Relaxed structures from a DFT study of randomly placed Nb atoms on Si sites in NbSi2 (P6222); 5.8 per 100 lattice sites, or 9% of the Si sites

They can include metastable forms, forms that only their symmetry keeps from distorting, and reference structures, such as a clean host or a free molecule. Many lattices were held, and may come from another functional. Learned potentials proposed many of the starting structures, and made any amorphous part.

A periodic cell (74 Nb and 115 Si atoms), relaxed in PBEsol with the lattice free:
189
Lattice="-11.9899 4.167 0.0063 2.4003 4.1538 -13.4259 -7.1799 -12.4707 -6.7119" pbc="T T T"
Nb -5.974 -6.256 -19.134
Nb -13.217 -4.869 -19.068
Nb -8.446 -4.902 -19.056
Nb -10.81 -6.298 -18.992
Si -15.606 -3.465 -19.045
Si -11.993 -2.855 -16.853
Nb -12.02 -0.04 -16.91
Si -9.554 -6.955 -16.768
Si -7.138 -5.523 -16.794
Nb -14.372 -4.115 -16.796
Nb -4.763 -4.097 -16.782
Si -7.166 -2.869 -16.775
Si -2.388 -2.827 -16.809
Si -14.384 -1.32 -16.76
Si -9.621 -1.294 -16.751
Si -4.776 -1.324 -16.782
Nb -7.171 -0.08 -16.773
Nb -7.22 -8.335 -16.734
Nb -4.776 -6.849 -16.728
Si -11.958 -5.502 -16.741
Nb -9.58 -4.137 -16.686
Si -8.28 -3.535 -14.571
Nb -10.764 -2.203 -14.635
Nb -10.882 0.84 -14.571
Si -8.374 4.882 -14.59
Si -8.433 -8.978 -14.518
Si -10.721 -7.655 -14.54
Si -5.945 -7.67 -14.478
Nb -13.116 -6.282 -14.52
Nb -8.355 -6.269 -14.532
Nb -15.497 -4.861 -14.505
Si -5.975 -4.877 -14.54
Si -10.819 -4.845 -14.518
Si -13.094 -3.518 -14.533
Si -3.526 -3.488 -14.521
Nb -5.978 -2.081 -14.545
Nb -1.286 -2.004 -14.546
Si -13.13 -0.656 -14.528
Si -8.535 -0.663 -14.539
Si -3.661 -0.651 -14.545
Si -6.036 0.7 -14.521
Si -1.17 0.696 -14.531
Nb -8.433 2.148 -14.546
Nb -3.599 2.078 -14.535
Si -6.001 3.518 -14.493
Si -10.877 3.551 -14.481
Nb -15.481 -2.045 -14.384
Nb 1.166 2.066 -14.428
Si -8.266 -4.848 -12.368
Nb -8.269 -2.158 -12.398
Si -10.723 -8.981 -12.323
Si -5.897 -8.995 -12.322
Si -13.218 -7.669 -12.299
Si -8.425 -7.646 -12.303
Nb -10.762 -6.227 -12.323
Nb -5.949 -6.242 -12.272
Si -13.173 -4.844 -12.297
Si -5.971 -3.509 -12.325
Si -10.802 -3.442 -12.319
Nb -13.253 -2.109 -12.261
Nb -3.576 -2.065 -12.304
Nb -10.866 -0.728 -12.315
Si -5.928 -0.644 -12.29
Si -1.152 -0.624 -12.264
Si -13.156 0.709 -12.303
Nb -8.34 0.715 -12.295
Si -3.63 0.678 -12.296
Nb -5.928 2.129 -12.267
Nb -1.197 2.113 -12.291
Si -8.325 3.506 -12.262
Si -3.539 3.482 -12.294
Si 1.253 3.537 -12.251
Si -1.234 4.837 -12.349
Si -6.058 4.854 -12.315
Nb -8.442 6.2 -12.291
Nb -15.588 -6.274 -12.186
Si -3.537 -4.787 -12.226
Si -15.636 -3.481 -12.198
Nb -10.795 2.218 -12.18
Si -10.864 4.854 -12.239
Nb -9.526 -4.266 -10.197
Si -7.174 -11.109 -10.092
Si -9.568 -9.633 -10.126
Nb -11.966 -8.324 -10.108
Nb -7.17 -8.325 -10.088
Si -14.341 -7.008 -10.066
Si -9.59 -6.971 -10.087
Si -11.978 -5.51 -10.113
Si -7.152 -5.502 -10.088
Si -7.14 -2.856 -10.099
Si -2.408 -2.804 -10.059
Nb -9.492 -1.512 -10.072
Si -4.78 -1.336 -10.058
Nb -2.409 0.014 -10.055
Si -0.021 1.346 -10.064
Si -7.229 2.785 -10.053
Si -2.402 2.827 -10.055
Nb -4.804 4.137 -10.051
Si -9.613 6.994 -10.07
Si -4.79 -6.99 -10.034
Si -16.776 -5.452 -10.031
Nb -14.351 -4.142 -10.039
Nb -4.793 -4.147 -10.044
Si -11.915 -2.771 -10.05
Si -14.382 -1.291 -10.02
Nb -12.069 0.087 -9.975
Si -9.616 1.267 -10.04
Si -4.79 1.324 -10.04
Si -12.015 2.869 -9.996
Nb -9.6 4.173 -10.032
Si -7.199 5.556 -10.048
Nb -7.138 -0.03 -9.948
Nb -10.76 -10.434 -7.966
Nb -6.008 -10.359 -7.855
Si -8.464 -8.96 -7.868
Si -15.516 -7.592 -7.883
Si -10.742 -7.575 -7.865
Nb -13.191 -6.23 -7.882
Nb -8.339 -6.25 -7.861
Si -15.638 -4.792 -7.855
Si -8.373 -3.463 -7.915
Si -10.717 0.646 -7.859
Si -13.162 -8.987 -7.814
Si -5.951 -7.641 -7.828
Nb -3.593 -6.227 -7.83
Nb -10.764 -4.821 -7.803
Si -6.025 -4.82 -7.83
Si -3.55 -3.485 -7.813
Si -13.166 -3.45 -7.818
Nb -5.993 -2.084 -7.819
Nb -1.21 -2.083 -7.826
Si -3.645 -0.674 -7.827
Si -13.259 -0.641 -7.779
Si -8.446 -0.602 -7.784
Si -5.933 0.668 -7.776
Si -1.158 0.664 -7.829
Nb -8.396 2.108 -7.807
Nb -3.6 2.078 -7.837
Nb 1.162 2.057 -7.84
Si -10.854 3.531 -7.839
Si -6.046 3.476 -7.831
Si -8.337 4.849 -7.787
Nb -10.825 -2.038 -7.71
Nb -15.555 -6.188 -5.66
Si -13.115 -4.815 -5.659
Nb -8.341 -2.085 -5.677
Nb -10.761 2.095 -5.696
Si -5.971 -9.019 -5.596
Si -13.184 -7.658 -5.578
Si -8.43 -7.651 -5.612
Nb -6.002 -6.229 -5.595
Si -8.377 -4.83 -5.626
Si -3.559 -4.821 -5.582
Si -15.666 -3.474 -5.633
Si -6.036 -3.506 -5.598
Nb -13.234 -2.063 -5.6
Nb -3.619 -2.079 -5.597
Si -5.943 -0.67 -5.592
Si -1.169 -0.664 -5.626
Si -10.753 -0.607 -5.589
Si -13.236 0.712 -5.589
Si -8.442 0.654 -5.58
Si -3.644 0.669 -5.631
Nb -5.995 2.076 -5.601
Nb -1.189 2.086 -5.611
Si -8.338 3.495 -5.594
Si -10.851 4.806 -5.563
Nb -10.797 -6.242 -5.506
Si -10.795 -3.411 -5.497
Nb -4.792 -4.134 -3.352
Si -11.97 -2.796 -3.403
Si -7.194 -2.838 -3.38
Nb -9.541 -1.454 -3.354
Si -4.808 -1.345 -3.36
Nb -12.031 -0.022 -3.378
Nb -2.429 0.007 -3.42
Si -4.802 1.311 -3.41
Si -9.627 1.353 -3.421
Si -7.171 2.836 -3.391
Si -2.382 -2.807 -3.332
Si -14.392 -1.363 -3.34
Nb -7.174 0.029 -3.335
Nb -11.981 2.761 -3.313
Nb -9.557 4.17 -3.347
Si -1.144 0.627 -1.207
Nb -8.36 2.061 -1.232
Si -3.647 -0.678 -1.132
Si -5.921 0.646 -1.128
Si -10.735 3.527 -1.052

A periodic cell (74 Nb and 115 Si atoms), relaxed in PBEsol with the lattice free:
189
Lattice="-2.4037 4.1762 13.4495 11.9883 -4.1439 6.7093 7.1918 12.4581 0.0186" pbc="T T T"
Si 1.095 0.729 1.046
Si 6.001 8.945 1.055
Nb 3.571 2.042 1.158
Si 3.567 4.834 1.151
Nb 5.977 6.225 1.16
Si 4.793 -1.336 3.335
Nb 2.397 -0.02 3.346
Nb 7.232 8.285 3.332
Nb 4.797 9.742 3.308
Si 4.788 1.31 3.359
Si 0.029 1.382 3.384
Si 2.404 2.815 3.405
Si 7.213 2.767 3.421
Nb 4.787 4.165 3.374
Nb 9.581 4.161 3.369
Si 2.371 5.453 3.371
Si 7.191 5.458 3.357
Si 4.814 6.953 3.398
Si 9.596 7.009 3.391
Nb 11.991 8.296 3.401
Si 9.593 9.634 3.417
Si 7.198 11.105 3.392
Nb 8.415 6.167 5.517
Nb 8.332 -2.047 5.621
Si 5.939 -0.649 5.566
Si 3.619 0.674 5.583
Nb 8.313 0.711 5.632
Nb 1.187 2.103 5.624
Nb 5.931 2.096 5.605
Si 8.354 3.448 5.638
Si 3.539 3.497 5.603
Si 13.153 3.522 5.64
Si 1.258 4.83 5.646
Si 6.054 4.803 5.562
Si 10.868 4.822 5.608
Nb 3.587 6.224 5.603
Nb 13.226 6.262 5.625
Si 6.011 7.667 5.575
Si 15.644 7.666 5.553
Si 8.389 8.983 5.618
Si 13.239 8.984 5.602
Nb 5.989 10.438 5.613
Nb 10.81 10.399 5.605
Si 8.333 11.833 5.577
Si 10.793 -0.633 5.656
Nb 10.772 2.104 5.711
Si 10.72 7.654 5.658
Si 3.668 8.974 5.656
Si 6.052 13.151 5.66
Nb 15.501 6.209 7.741
Nb 13.159 -0.647 7.806
Si 6.011 0.685 7.84
Nb 3.597 2.089 7.826
Nb 13.195 2.128 7.847
Si 1.245 3.491 7.849
Si 6.073 3.503 7.823
Si 3.522 4.812 7.796
Si 8.36 4.821 7.802
Nb 5.934 6.161 7.763
Nb 1.215 6.25 7.842
Nb 17.946 7.518 7.783
Nb 3.503 10.428 7.793
Nb 8.484 10.471 7.8
Si 10.879 11.829 7.807
Si 8.329 13.14 7.829
Si 8.42 -0.656 7.931
Si 10.739 0.687 7.948
Si 10.85 3.519 7.894
Si 15.641 3.501 7.87
Si 13.135 4.828 7.866
Nb 10.835 6.235 7.89
Nb 8.4 7.556 7.896
Si 3.638 7.689 7.885
Si 13.242 7.674 7.851
Nb 6.092 9.012 7.923
Si 10.793 9.008 7.851
Si 15.615 8.991 7.859
Nb 13.192 10.378 7.862
Si 6.005 11.771 7.875
Nb 5.985 14.53 7.883
Nb 10.749 -1.99 7.959
Nb 8.424 2.139 7.98
Nb 4.751 4.161 9.954
Si 7.297 5.541 9.976
Si 7.083 11.024 10.046
Nb 9.619 12.479 9.974
Nb 7.178 0.046 10.112
Si 4.788 1.355 10.059
Si 2.388 2.831 10.062
Si 11.999 2.83 10.113
Nb -0.006 4.138 10.065
Nb 9.603 4.141 10.101
Nb 14.368 4.14 10.13
Si 2.373 5.474 10.068
Si 12.001 5.492 10.113
Si 4.816 6.976 10.072
Si 9.668 6.969 10.142
Si 14.398 6.982 10.078
Nb 12.026 8.326 10.09
Si 9.588 9.675 10.093
Si 14.387 9.669 10.105
Si 12.004 11.167 10.073
Nb 4.772 12.571 10.09
Si 7.224 13.763 10.129
Si 9.568 -1.272 10.158
Nb 11.965 0.025 10.208
Si 9.584 1.332 10.153
Si 7.16 2.881 10.155
Nb 2.327 8.299 10.16
Nb 16.776 8.406 10.163
Nb 4.655 9.795 10.154
Nb 7.252 8.242 10.297
Nb 5.952 4.984 12.241
Si 8.429 0.683 12.334
Nb 5.964 2.09 12.333
Nb 10.778 2.096 12.337
Si -1.296 3.492 12.34
Si 3.564 3.527 12.285
Si 8.355 3.525 12.329
Si 13.135 3.5 12.333
Si 1.215 4.826 12.298
Si 10.856 4.82 12.293
Nb 13.187 6.249 12.322
Nb 3.504 6.274 12.329
Nb 8.423 6.286 12.317
Si 15.541 7.64 12.306
Si 10.752 7.68 12.318
Si 13.229 9.005 12.32
Nb 10.845 10.382 12.331
Si 3.569 11.733 12.321
Nb 8.436 11.753 12.299
Si 13.137 11.831 12.331
Si 10.804 13.145 12.29
Si 10.729 -0.654 12.37
Si 1.078 7.646 12.393
Si 5.88 7.673 12.446
Si 3.587 8.952 12.442
Si 8.499 9.02 12.45
Nb 6.017 10.351 12.443
Nb 15.572 10.397 12.355
Si 6.046 13.125 12.364
Nb 8.385 14.59 12.367
Si 8.436 -0.636 14.513
Si 5.902 0.696 14.521
Si 10.76 0.675 14.535
Nb 3.587 2.107 14.548
Nb 8.378 2.103 14.521
Si 6.054 3.516 14.535
Si 10.855 3.512 14.514
Si 3.566 4.841 14.516
Si 13.131 4.832 14.547
Si 8.34 4.881 14.544
Nb 10.82 6.232 14.457
Si 13.201 7.681 14.539
Si 15.502 8.997 14.547
Si 1.232 3.519 14.566
Si 3.629 7.639 14.623
Si 8.407 7.659 14.571
Si 5.924 8.976 14.635
Si 10.716 8.969 14.632
Nb 13.156 10.422 14.553
Si 6.083 11.828 14.583
Si 10.77 11.833 14.564
Si 8.357 13.163 14.623
Nb 6.048 14.553 14.612
Nb 5.972 6.258 14.674
Nb 8.394 10.389 14.706
Si 9.629 1.352 16.658
Si 12.005 2.85 16.725
Nb 9.589 4.097 16.741
Nb 4.767 4.161 16.704
Si 14.338 9.664 16.743
Nb 14.339 12.457 16.679
Si 7.18 2.806 16.813
Si 11.983 5.517 16.766
Nb 9.606 6.845 16.814
Si 14.342 7.013 16.768
Nb 12.006 8.325 16.844
Si 11.968 11.162 16.809
Si 16.759 11.202 16.791
Si 11.957 13.802 16.788
Si 7.246 5.492 16.851
Si 9.605 9.661 16.886
Nb 8.356 0.847 18.934
Nb 10.767 2.128 18.866
Nb 15.605 10.28 18.928
Si 10.789 4.956 18.961
Si 13.248 8.958 19.023
Nb 13.198 6.243 19.061

A periodic cell (74 Nb and 115 Si atoms), relaxed in PBEsol with the lattice free:
189
Lattice="-4.7945 0.0136 13.4257 11.9949 -4.135 6.7118 7.2106 12.4758 0.0197" pbc="T T T"
Si 1.135 0.627 1.065
Nb 3.62 2.048 1.148
Si 3.486 4.801 1.118
Si 5.959 8.991 1.123
Nb 8.403 10.4 1.137
Nb 4.775 -1.414 3.298
Nb 2.388 0.029 3.335
Si 4.806 9.749 3.286
Nb 7.23 0.038 3.365
Si 0.028 1.399 3.368
Si 4.84 1.378 3.437
Nb 7.234 2.759 3.363
Nb 4.749 4.152 3.375
Si 2.397 5.45 3.381
Nb 7.183 5.695 3.387
Si 4.788 6.998 3.362
Si 9.588 6.988 3.397
Nb 11.939 8.243 3.391
Nb 7.208 8.424 3.377
Si 9.621 9.666 3.408
Si 7.228 11.176 3.356
Si 2.458 2.799 3.456
Si 1.164 -0.651 5.608
Si 5.985 -0.693 5.618
Si 10.788 -0.649 5.607
Si 3.656 0.639 5.61
Si -1.141 0.674 5.627
Si 8.409 0.721 5.64
Nb 1.208 2.068 5.627
Nb 10.709 2.168 5.613
Si 8.358 3.549 5.645
Si 13.189 3.484 5.594
Si 1.277 4.795 5.601
Si 6.038 4.789 5.642
Si 10.864 4.869 5.635
Nb 13.209 6.227 5.562
Si 6.034 7.585 5.613
Si 10.732 7.674 5.63
Si 15.531 7.734 5.561
Nb 3.655 9.019 5.587
Si 8.468 9.006 5.638
Si 13.184 9.085 5.61
Nb 6.069 10.428 5.591
Nb 8.457 -2.033 5.728
Nb 5.966 2.078 5.743
Si 3.558 3.5 5.65
Nb 3.601 6.203 5.666
Nb 8.424 6.282 5.727
Nb 10.771 10.407 5.708
Nb 1.239 6.195 7.743
Nb 15.641 6.265 7.712
Si 13.219 7.667 7.738
Si 1.153 0.674 7.839
Si 10.86 0.703 7.845
Nb -1.199 2.065 7.837
Si 1.281 3.482 7.818
Si 13.17 4.928 7.823
Nb 10.795 6.269 7.832
Si 18.051 7.675 7.849
Si 5.921 9.001 7.82
Si 10.721 8.997 7.842
Nb 5.997 -2.055 7.862
Nb 10.722 -2.098 7.857
Nb 13.147 -0.815 7.889
Si 3.659 -0.65 7.869
Si 8.462 -0.599 7.89
Si 5.948 0.649 7.882
Nb 3.622 2.082 7.853
Nb 8.427 2.098 7.874
Nb 13.233 2.22 7.938
Si 6.077 3.515 7.886
Si 10.864 3.55 7.867
Si 15.696 3.573 7.853
Si 3.566 4.817 7.877
Si 8.345 4.832 7.876
Nb 6.022 6.248 7.875
Si 3.658 7.626 7.896
Si 8.457 7.686 7.892
Si 15.538 8.98 7.912
Nb 8.399 10.408 7.864
Si 6.059 11.818 7.865
Nb 3.599 10.416 7.959
Nb 2.397 0.016 10.047
Nb 0.049 4.102 10.03
Nb 14.383 4.124 10.002
Si 9.583 6.989 10.036
Nb 12.01 8.361 9.96
Si 7.208 -2.768 10.083
Si 4.8 -1.312 10.067
Si 9.599 -1.284 10.112
Nb -2.392 0.045 10.072
Nb 7.198 0.015 10.095
Si 0.007 1.346 10.057
Si 4.802 1.353 10.07
Si 9.6 1.352 10.076
Si 2.412 2.836 10.063
Si 7.212 2.839 10.082
Si 11.976 2.875 10.109
Nb 4.807 4.17 10.081
Nb 9.607 4.187 10.079
Si 2.41 5.502 10.053
Si 7.201 5.499 10.077
Si 11.99 5.592 10.112
Nb 14.428 6.935 10.053
Si 4.823 6.992 10.096
Nb 7.185 8.337 10.061
Nb 16.857 8.389 10.127
Si 4.822 9.65 10.113
Si 9.615 9.654 10.088
Si 7.202 11.178 10.073
Nb 11.965 0.064 10.185
Nb 2.473 8.34 10.151
Si 1.144 -0.613 12.236
Si 3.645 0.665 12.248
Si 8.445 8.991 12.236
Nb 8.384 -2.071 12.323
Nb 3.595 -2.045 12.29
Si 5.937 -0.648 12.289
Si -1.131 0.683 12.294
Si 8.464 0.671 12.282
Nb 1.189 2.114 12.278
Nb 5.992 2.107 12.276
Nb 10.807 2.101 12.286
Si 3.537 3.521 12.274
Si 8.338 3.513 12.268
Si 13.184 3.505 12.293
Si -1.356 3.56 12.313
Si 1.269 4.863 12.273
Si 6.049 4.855 12.304
Nb 8.383 6.24 12.276
Nb 3.629 6.251 12.316
Nb 10.845 7.588 12.327
Si 1.237 7.705 12.35
Si 5.971 7.672 12.318
Si 13.239 8.963 12.282
Nb 6.043 10.396 12.293
Si 3.585 11.79 12.309
Si 10.739 -0.652 12.357
Si 10.849 4.835 12.366
Si 15.614 7.624 12.383
Si 3.698 8.994 12.363
Nb 13.221 6.203 12.452
Nb 3.627 2.066 14.406
Nb 8.336 2.1 14.433
Nb 8.413 10.412 14.381
Si 8.356 -3.477 14.549
Nb 6.038 -2.031 14.515
Si 3.634 -0.689 14.523
Si -1.196 -0.636 14.458
Si 8.469 -0.613 14.534
Si 1.177 0.725 14.538
Si 5.939 0.685 14.472
Si 10.801 0.702 14.515
Si 1.241 3.539 14.526
Si 6.036 3.51 14.515
Si 8.307 4.83 14.492
Nb 1.173 6.265 14.468
Nb 5.993 6.267 14.533
Si 8.493 7.685 14.529
Si 10.821 9.006 14.548
Si 10.745 3.397 14.554
Si 3.554 4.796 14.558
Si 13.225 4.775 14.633
Si 3.633 7.618 14.575
Si 13.244 7.707 14.579
Si 5.982 9.047 14.56
Nb 10.787 6.186 14.67
Si 7.174 -2.813 16.745
Nb 7.116 -0.045 16.688
Si 4.777 1.345 16.726
Nb 9.553 4.334 16.74
Si 4.79 -1.322 16.812
Si 9.57 -1.256 16.77
Nb 9.657 1.518 16.78
Si 7.231 2.8 16.767
Nb 12.062 2.829 16.795
Nb 4.888 4.173 16.796
Si 7.174 5.511 16.77
Si 12.052 5.588 16.845
Si 9.588 7.032 16.808
Si 14.416 7.034 16.832
Nb 12.039 8.316 16.792
Nb 9.645 9.777 16.783
Nb 8.416 -2.157 18.928
Si 6.054 -3.469 19.015
Si 10.894 4.843 18.97
Nb 8.244 0.799 19.064
Nb 13.234 6.29 19.058
Nb 10.892 2.152 19.163
